Relaxed surfaces of TlCl (Pm-3m)

Miller indices refer to the conventional cell with roughly a = 3.8 Å. A slab's termination, or an adsorbate's site, needn't be the most stable one. Unless it was free, the lattice is the bulk crystal's, which may come from another functional.

A (321) slab (30 Cl and 30 Tl atoms), relaxed in r2SCAN+rVV10 with the first 24 atoms held:
60
Lattice="6.5706 0 0 -2.1902 16.3899 0 0 0 29.6079" pbc="T T F"
Tl 0 1.756 12.269
Cl 3.285 1.756 12.269
Cl -1.095 9.951 12.269
Tl 2.19 9.951 12.269
Tl 0 7.024 13.283
Cl 3.285 7.024 13.283
Cl -1.095 15.219 13.283
Tl 2.19 15.219 13.283
Cl 1.095 4.097 14.297
Tl 4.38 4.097 14.297
Tl 0 12.292 14.297
Cl 3.285 12.292 14.297
Tl 2.19 1.171 15.311
Cl 5.475 1.171 15.311
Cl 1.095 9.366 15.311
Tl 4.38 9.366 15.311
Tl 2.19 6.439 16.325
Cl 5.475 6.439 16.325
Cl 1.095 14.634 16.325
Tl 4.38 14.634 16.325
Tl 0 3.512 17.339
Cl 3.285 3.512 17.339
Cl -1.095 11.707 17.339
Tl 2.19 11.707 17.339
Tl -1.792 16.309 7.295
Cl 1.18 16.343 7.301
Tl 2.189 13.546 8.237
Cl 3.247 5.229 8.338
Cl -1.083 13.504 8.283
Tl 0.203 5.214 8.426
Tl 4.157 2.32 9.113
Cl 0.989 2.295 9.206
Tl -0.062 10.542 9.342
Cl 3.213 10.541 9.3
Tl 4.081 7.596 10.125
Cl 0.97 7.586 10.241
Cl 3.284 15.741 10.219
Tl 0.019 15.752 10.344
Cl 1.076 12.848 11.215
Tl 4.339 12.85 11.226
Cl 5.51 4.668 11.271
Tl 2.264 4.645 11.353
Tl -0.074 8.818 18.255
Cl 3.25 8.795 18.337
Cl 1.114 0.615 18.393
Tl 4.422 0.613 18.382
Tl -0.019 14.101 19.264
Cl 1.22 5.877 19.367
Cl 3.287 14.112 19.389
Tl 4.679 5.867 19.483
Tl 2.253 2.922 20.266
Cl 5.548 2.922 20.308
Cl 1.201 11.168 20.401
Tl 4.604 11.144 20.495
Tl 1.987 8.25 21.182
Cl -1.057 8.235 21.27
Cl 1.083 16.349 21.325
Tl 4.382 16.307 21.371
Cl -1.18 13.51 22.307
Tl 1.792 13.544 22.313

A (221) slab (24 Cl and 24 Tl atoms), relaxed in r2SCAN+rVV10 with the first 22 atoms held:
48
Lattice="8.4826 0 0 -3.393 10.1791 0 0 0 29.5741" pbc="T T F"
Tl 5.09 1.697 11.626
Tl 3.393 6.786 11.626
Cl 5.938 4.807 12.258
Cl 4.241 9.896 12.258
Tl 0 2.828 12.89
Tl -1.697 7.917 12.89
Cl 2.545 0.848 13.523
Cl 0.848 5.938 13.523
Tl 3.393 3.959 14.155
Tl 1.697 9.048 14.155
Cl 5.938 1.979 14.787
Cl 4.241 7.069 14.787
Tl 0 0 15.419
Tl -1.697 5.09 15.419
Cl 0.848 3.11 16.052
Cl -0.848 8.2 16.052
Tl 3.393 1.131 16.684
Tl 1.697 6.221 16.684
Cl 4.241 4.241 17.316
Cl 2.545 9.331 17.316
Tl 6.786 2.262 17.948
Tl 5.09 7.352 17.948
Cl 0.885 0.237 7.344
Tl 1.63 3.027 7.857
Tl -0.106 8.747 7.964
Cl 4.176 1.439 8.545
Cl 2.533 6.446 8.56
Tl 3.567 9.558 8.961
Tl 4.981 4.571 9.168
Cl -0.779 2.608 9.747
Cl -2.467 7.598 9.738
Tl 0.109 5.676 10.397
Tl 1.659 0.553 10.512
Cl 2.582 3.677 10.989
Cl 0.838 8.773 11.009
Cl 0.858 0.275 18.565
Cl -0.886 5.371 18.585
Tl 0.037 8.495 19.062
Tl 1.588 3.373 19.177
Cl 4.163 1.45 19.836
Cl 2.475 6.44 19.827
Tl 5.198 4.477 20.406
Tl 3.22 9.669 20.613
Cl -0.837 2.602 21.014
Cl -2.479 7.61 21.029
Tl 1.803 0.301 21.61
Tl 0.067 6.021 21.717
Cl 0.812 8.811 22.23

A (221) slab (24 Cl and 24 Tl atoms), relaxed in r2SCAN+rVV10 with the first 22 atoms held:
48
Lattice="8.4826 0 0 -3.393 10.1791 0 0 0 29.5741" pbc="T T F"
Cl 4.241 1.414 11.626
Cl 2.545 6.503 11.626
Tl 5.09 4.524 12.258
Tl 3.393 9.614 12.258
Cl -0.848 2.545 12.89
Cl -2.545 7.634 12.89
Tl 1.697 0.566 13.523
Tl 0 5.655 13.523
Cl 2.545 3.676 14.155
Cl 0.848 8.765 14.155
Tl 5.09 1.697 14.787
Tl 3.393 6.786 14.787
Cl 5.938 4.807 15.419
Cl 4.241 9.896 15.419
Tl 0 2.828 16.052
Tl -1.697 7.917 16.052
Cl 2.545 0.848 16.684
Cl 0.848 5.938 16.684
Tl 3.393 3.959 17.316
Tl 1.697 9.048 17.316
Cl 5.938 1.979 17.948
Cl 4.241 7.069 17.948
Tl 0.112 0.015 7.534
Cl 0.849 2.976 7.944
Cl -0.907 8.312 7.953
Tl 1.393 6.098 8.42
Tl 3.516 1.164 8.589
Cl 4.234 4.258 9.145
Cl 2.659 9.349 9.061
Tl 5.147 7.176 9.74
Tl 6.853 2.496 9.761
Cl 0.9 0.301 10.392
Cl -0.794 5.401 10.405
Tl 1.775 3.415 11.007
Tl 0.044 8.493 10.985
Tl 6.708 5.068 18.568
Tl 5.046 10.168 18.59
Cl 0.794 3.082 19.17
Cl -0.9 8.182 19.182
Tl 3.336 1.307 19.834
Tl 1.63 5.987 19.814
Cl 4.248 4.225 20.429
Cl 2.431 9.313 20.513
Tl 4.967 7.319 20.986
Tl 7.09 2.385 21.154
Cl 0.907 0.17 21.621
Cl -0.849 5.506 21.63
Tl -0.112 8.467 22.04

A (111) slab (14 Cl and 14 Tl atoms), relaxed in r2SCAN+rVV10 with the first 14 atoms held:
28
Lattice="5.3648 0 0 0 9.2922 0 0 0 29.7313" pbc="T T F"
Cl 0 3.097 11.58
Cl 2.682 7.743 11.58
Tl 2.682 1.549 12.675
Tl 0 6.195 12.675
Cl 0 0 13.771
Cl 2.682 4.646 13.771
Tl 0 3.097 14.866
Tl 2.682 7.743 14.866
Cl 2.682 1.549 15.961
Cl 0 6.195 15.961
Tl 0 0 17.056
Tl 2.682 4.646 17.056
Cl 0 3.097 18.151
Cl 2.682 7.743 18.151
Cl 0 0.101 7.366
Tl 2.682 8.098 8.125
Tl 0 2.857 8.405
Cl 2.682 1.625 9.423
Cl 0 6.181 9.432
Tl 2.682 4.772 10.531
Tl 0 9.137 10.518
Tl 2.682 1.422 19.2
Tl 0 6.349 19.213
Cl 0 0.014 20.299
Cl 2.682 4.569 20.308
Tl 0 3.338 21.326
Tl 2.682 7.389 21.606
Cl 0 6.093 22.366

A (210) slab (18 Cl and 18 Tl atoms), relaxed in r2SCAN+rVV10:
36
Lattice="7.587 0 0 0 8.4826 0 0 0 29.6686" pbc="T T F"
Cl 1.897 7.857 7.439
Tl 0.046 1.776 8.206
Tl 3.747 1.776 8.206
Cl 1.897 4.124 8.964
Cl 5.69 4.196 8.974
Tl 0.061 6.592 9.562
Tl 3.733 6.592 9.562
Cl 5.69 0.788 10.446
Cl 1.897 0.938 10.606
Tl 3.819 3.42 11.536
Tl 7.562 3.42 11.536
Cl 1.897 5.962 12.205
Cl 5.69 5.95 12.324
Tl 3.805 8.464 13.076
Tl 7.576 8.464 13.076
Cl 1.897 2.557 14.02
Cl 5.69 2.525 14.067
Tl 0 5.09 14.834
Tl 3.794 5.09 14.834
Cl 5.69 7.622 15.649
Cl 1.897 7.654 15.602
Tl 0.011 1.715 16.592
Tl 3.782 1.715 16.592
Cl 1.897 4.229 17.344
Cl 5.69 4.217 17.463
Tl 0.025 6.759 18.132
Tl 3.768 6.759 18.132
Cl 5.69 0.758 19.063
Cl 1.897 0.909 19.222
Tl 3.854 3.587 20.106
Tl 7.526 3.587 20.106
Cl 1.897 5.983 20.694
Cl 5.69 6.055 20.704
Tl 3.84 8.403 21.462
Tl 7.541 8.403 21.462
Cl 5.69 2.322 22.229

A (321) slab (15 Cl and 15 Tl atoms), relaxed in r2SCAN+rVV10 with the first 10 atoms held:
30
Lattice="6.5706 0 0 2.1902 8.1949 0 0 0 28.594" pbc="T T F"
Cl 3.285 1.756 12.269
Tl 6.571 1.756 12.269
Cl 3.285 7.024 13.283
Tl 6.571 7.024 13.283
Cl 1.095 4.097 14.297
Tl 4.38 4.097 14.297
Tl 2.19 1.171 15.311
Cl 5.475 1.171 15.311
Tl 2.19 6.439 16.325
Cl 5.475 6.439 16.325
Tl 2.566 8.133 7.303
Cl 5.578 8.146 7.308
Cl 3.245 5.325 8.26
Tl 6.489 5.349 8.297
Tl 4.149 2.287 9.118
Cl 1.018 2.267 9.226
Cl 7.668 7.572 10.232
Tl 4.38 7.576 10.362
Tl 2.192 4.66 11.229
Cl 5.496 4.686 11.249
Cl 3.264 3.508 17.345
Tl 6.569 3.535 17.365
Tl 4.381 0.619 18.232
Cl 1.093 0.623 18.362
Cl 7.743 5.928 19.368
Tl 4.611 5.907 19.476
Tl 2.272 2.846 20.297
Cl 5.516 2.87 20.334
Cl 3.183 0.049 21.286
Tl 6.195 0.062 21.291

A (211) slab (14 Cl and 14 Tl atoms), relaxed in r2SCAN+rVV10 with the first 8 atoms held:
28
Lattice="5.3648 0 0 0 6.5706 0 0 0 34.5331" pbc="T T F"
Tl 2.682 2.19 14.943
Cl 2.682 5.475 14.943
Tl 0 0 16.492
Cl 0 3.285 16.492
Cl 2.682 1.095 18.041
Tl 2.682 4.38 18.041
Tl 0 2.19 19.59
Cl 0 5.475 19.59
Cl 0 3.242 7.303
Tl 0 0.211 7.399
Tl 2.682 4.111 8.573
Cl 2.682 0.998 8.721
Cl 0 5.528 10.292
Tl 0 2.297 10.428
Tl 2.682 6.532 11.743
Cl 2.682 3.314 11.794
Cl 0 1.122 13.431
Tl 0 4.452 13.439
Cl 2.682 3.259 21.102
Tl 2.682 6.499 21.094
Cl 0 1.067 22.739
Tl 0 4.419 22.79
Tl 2.682 2.083 24.105
Cl 2.682 5.423 24.241
Cl 0 3.382 25.812
Tl 0 0.269 25.961
Tl 2.682 4.169 27.134
Cl 2.682 1.139 27.23

A (321) slab (20 Cl and 20 Tl atoms), relaxed in r2SCAN+rVV10 with the first 12 atoms held:
40
Lattice="6.5706 0 0 2.1902 8.1949 0 0 0 33.6633" pbc="T T F"
Cl 1.095 4.097 14.297
Tl 4.38 4.097 14.297
Tl 2.19 1.171 15.311
Cl 5.475 1.171 15.311
Tl 2.19 6.439 16.325
Cl 5.475 6.439 16.325
Cl 3.285 3.512 17.339
Tl 6.571 3.512 17.339
Cl 1.095 0.585 18.352
Tl 4.38 0.585 18.352
Tl 4.38 5.854 19.366
Cl 7.666 5.854 19.366
Tl 2.573 8.137 7.302
Cl 5.575 8.155 7.301
Cl 3.252 5.334 8.253
Tl 6.496 5.364 8.283
Tl 4.149 2.303 9.074
Cl 1.03 2.287 9.204
Cl 7.679 7.583 10.22
Tl 4.402 7.593 10.384
Tl 2.216 4.673 11.218
Cl 5.51 4.703 11.233
Cl 3.319 1.774 12.222
Tl 6.537 1.796 12.189
Cl 3.288 7.016 13.308
Tl 6.623 7.02 13.307
Tl 2.137 2.931 20.357
Cl 5.472 2.935 20.355
Cl 5.442 8.177 21.442
Tl 2.224 8.155 21.474
Cl 3.25 5.248 22.43
Tl 6.545 5.278 22.445
Tl 4.359 2.358 23.28
Cl 1.082 2.368 23.443
Cl 7.731 7.664 24.459
Tl 4.612 7.648 24.589
Tl 2.265 4.587 25.38
Cl 5.509 4.617 25.41
Cl 3.186 1.796 26.363
Tl 6.188 1.814 26.361

A (321) slab (40 Cl and 40 Tl atoms), relaxed in r2SCAN+rVV10 with the first 28 atoms held:
80
Lattice="6.5706 0 0 -2.1902 16.3899 0 0 0 34.6772" pbc="T T F"
Cl 1.095 4.097 14.297
Tl 4.38 4.097 14.297
Tl 0 12.292 14.297
Cl 3.285 12.292 14.297
Tl 2.19 1.171 15.311
Cl 5.475 1.171 15.311
Cl 1.095 9.366 15.311
Tl 4.38 9.366 15.311
Tl 2.19 6.439 16.325
Cl 5.475 6.439 16.325
Cl 1.095 14.634 16.325
Tl 4.38 14.634 16.325
Tl 0 3.512 17.339
Cl 3.285 3.512 17.339
Cl -1.095 11.707 17.339
Tl 2.19 11.707 17.339
Cl 1.095 0.585 18.352
Tl 4.38 0.585 18.352
Tl 0 8.78 18.352
Cl 3.285 8.78 18.352
Cl 1.095 5.854 19.366
Tl 4.38 5.854 19.366
Tl 0 14.048 19.366
Cl 3.285 14.048 19.366
Tl 2.19 2.927 20.38
Cl 5.475 2.927 20.38
Cl 1.095 11.122 20.38
Tl 4.38 11.122 20.38
Tl -1.8 16.291 7.301
Cl 1.173 16.345 7.293
Tl 2.174 13.551 8.237
Cl 3.238 5.234 8.296
Cl -1.07 13.506 8.284
Tl 0.204 5.215 8.389
Tl 4.143 2.327 9.069
Cl 0.994 2.306 9.174
Tl -0.038 10.548 9.331
Cl 3.221 10.558 9.287
Tl 4.061 7.616 10.045
Cl 0.975 7.59 10.187
Cl 3.296 15.756 10.214
Tl 0.038 15.76 10.374
Cl 5.514 4.677 11.229
Cl 1.096 12.866 11.211
Tl 4.355 12.869 11.216
Tl 2.275 4.648 11.341
Tl -0.039 1.788 12.177
Cl 3.316 1.768 12.232
Cl -1.057 9.977 12.226
Tl 2.238 9.963 12.281
Tl -0.041 7.045 13.175
Cl 3.3 7.033 13.196
Cl -1.081 15.222 13.32
Tl 2.248 15.222 13.321
Cl 1.081 16.387 21.357
Tl 4.322 16.387 21.357
Tl 2.232 8.175 21.502
Cl 5.461 8.186 21.481
Tl -0.048 5.256 22.396
Cl -1.126 13.451 22.445
Cl 3.248 5.242 22.451
Tl 2.229 13.431 22.5
Tl -0.084 10.571 23.337
Cl 3.247 10.542 23.448
Tl 4.406 2.35 23.461
Cl 1.094 2.353 23.466
Tl -0.038 15.849 24.303
Cl 1.215 7.629 24.49
Cl 3.275 15.853 24.463
Tl 4.7 7.603 24.632
Tl 2.228 4.671 25.346
Cl 5.539 4.661 25.39
Cl 1.196 12.913 25.503
Tl 4.618 12.893 25.608
Tl 1.986 10.004 26.288
Tl 0.016 1.668 26.44
Cl 3.26 1.713 26.393
Cl -1.048 9.985 26.381
Cl -1.173 15.264 27.384
Tl 1.8 15.318 27.377

A (221) slab (32 Cl and 32 Tl atoms), relaxed in r2SCAN+rVV10 with the first 18 atoms held:
64
Lattice="8.4826 0 0 -3.393 10.1791 0 0 0 34.6321" pbc="T T F"
Tl 5.09 1.697 14.787
Tl 3.393 6.786 14.787
Cl 5.938 4.807 15.419
Cl 4.241 9.896 15.419
Tl 0 2.828 16.052
Tl -1.697 7.917 16.052
Cl 2.545 0.848 16.684
Cl 0.848 5.938 16.684
Tl 3.393 3.959 17.316
Tl 1.697 9.048 17.316
Cl 5.938 1.979 17.948
Cl 4.241 7.069 17.948
Tl 0 0 18.581
Tl -1.697 5.09 18.581
Cl 0.848 3.11 19.213
Cl -0.848 8.2 19.213
Tl 3.393 1.131 19.845
Tl 1.697 6.221 19.845
Tl 0.094 0.014 7.526
Cl 0.839 2.977 7.941
Cl -0.922 8.308 7.946
Tl 1.382 6.109 8.42
Tl 3.504 1.15 8.567
Cl 2.635 9.336 9.027
Cl 4.216 4.244 9.139
Tl 6.817 2.526 9.739
Tl 5.144 7.129 9.706
Cl 0.881 0.296 10.38
Cl -0.818 5.392 10.4
Tl 1.752 3.397 10.988
Tl 0.007 8.493 10.987
Cl 4.22 1.398 11.597
Cl 2.518 6.5 11.578
Tl 3.387 9.6 12.134
Tl 5.031 4.515 12.32
Cl 5.924 7.618 12.841
Cl 7.599 2.547 12.855
Tl 1.666 0.552 13.533
Tl 0.01 5.659 13.52
Cl 2.542 3.668 14.175
Cl 0.843 8.77 14.174
Cl 4.246 4.236 20.458
Cl 2.547 9.339 20.457
Tl 6.817 2.275 21.099
Tl 5.08 7.347 21.112
Cl 0.884 0.281 21.777
Cl -0.834 5.388 21.791
Tl 0.058 8.492 22.312
Tl 1.702 3.407 22.498
Cl 4.262 1.43 23.035
Cl 2.572 6.506 23.054
Tl 5.083 4.514 23.645
Tl 3.337 9.61 23.644
Cl 5.907 7.614 24.232
Cl 7.602 2.531 24.252
Tl 1.665 0.301 24.894
Tl -0.054 5.877 24.926
Cl 0.873 8.763 25.493
Cl 2.455 3.67 25.605
Tl 4.978 1.677 26.065
Tl 3.707 6.898 26.212
Cl 6.011 4.698 26.686
Cl 4.251 10.029 26.691
Tl -0.094 2.813 27.106
